Relaxed crystal structures

ZnS (R3m), relaxed in r2SCAN+rVV10:
{"group": "R3m", "cell": {"a": 3.795, "c": 148.847}, "sites": [["Zn", "3a", 0, 0, 0], ["Zn", "3a", 0, 0, 0.0417], ["Zn", "3a", 0, 0, 0.1042], ["Zn", "3a", 0, 0, 0.1667], ["Zn", "3a", 0, 0, 0.2292], ["Zn", "3a", 0, 0, 0.2917], ["Zn", "3a", 0, 0, 0.3542], ["Zn", "3a", 0, 0, 0.4167], ["Zn", "3a", 0, 0, 0.4792], ["Zn", "3a", 0, 0, 0.5209], ["Zn", "3a", 0, 0, 0.5834], ["Zn", "3a", 0, 0, 0.6458], ["Zn", "3a", 0, 0, 0.7292], ["Zn", "3a", 0, 0, 0.7917], ["Zn", "3a", 0, 0, 0.8751], ["Zn", "3a", 0, 0, 0.9375], ["S", "3a", 0, 0, 0.0156], ["S", "3a", 0, 0, 0.0573], ["S", "3a", 0, 0, 0.1198], ["S", "3a", 0, 0, 0.1824], ["S", "3a", 0, 0, 0.2448], ["S", "3a", 0, 0, 0.3073], ["S", "3a", 0, 0, 0.3698], ["S", "3a", 0, 0, 0.4323], ["S", "3a", 0, 0, 0.4948], ["S", "3a", 0, 0, 0.5365], ["S", "3a", 0, 0, 0.599], ["S", "3a", 0, 0, 0.6615], ["S", "3a", 0, 0, 0.7448], ["S", "3a", 0, 0, 0.8073], ["S", "3a", 0, 0, 0.8907], ["S", "3a", 0, 0, 0.9531]]}

Cu2HgSnTe3S (Cm), relaxed in HSEsol:
{"group": "Cm", "cell": {"a": 8.494, "b": 8.569, "c": 7.252, "beta": 125.2}, "sites": [["Cu", "4b", 0, 0.2231, 0], ["Hg", "2a", 0.4797, 0, 0.4662], ["Sn", "2a", 0.0038, 0, 0.4663], ["Te", "2a", 0.6061, 0, 0.1849], ["Te", "4b", 0.1322, 0.2471, 0.7595], ["S", "2a", 0.1041, 0, 0.2098]]}

In3AsS2 (Immm), relaxed in r2SCAN+rVV10:
{"group": "Immm", "cell": {"a": 3.954, "b": 5.586, "c": 12.021}, "sites": [["In", "2a", 0, 0, 0], ["In", "4i", 0, 0, 0.3354], ["As", "2d", 0.5, 0, 0.5], ["S", "4j", 0.5, 0, 0.1776]]}

In3AsS2 (Pmn21), relaxed in r2SCAN+rVV10:
{"group": "Pmn2_1", "cell": {"a": 4.075, "b": 14.47, "c": 5.776}, "sites": [["In", "2a", 0, 0.0854, 0.914], ["In", "2a", 0, 0.2619, 0.111], ["In", "2a", 0, 0.5708, 0.0905], ["As", "2a", 0, 0.4156, 0.863], ["S", "2a", 0, 0.9411, 0.1595], ["S", "2a", 0, 0.7195, 0.8716]]}
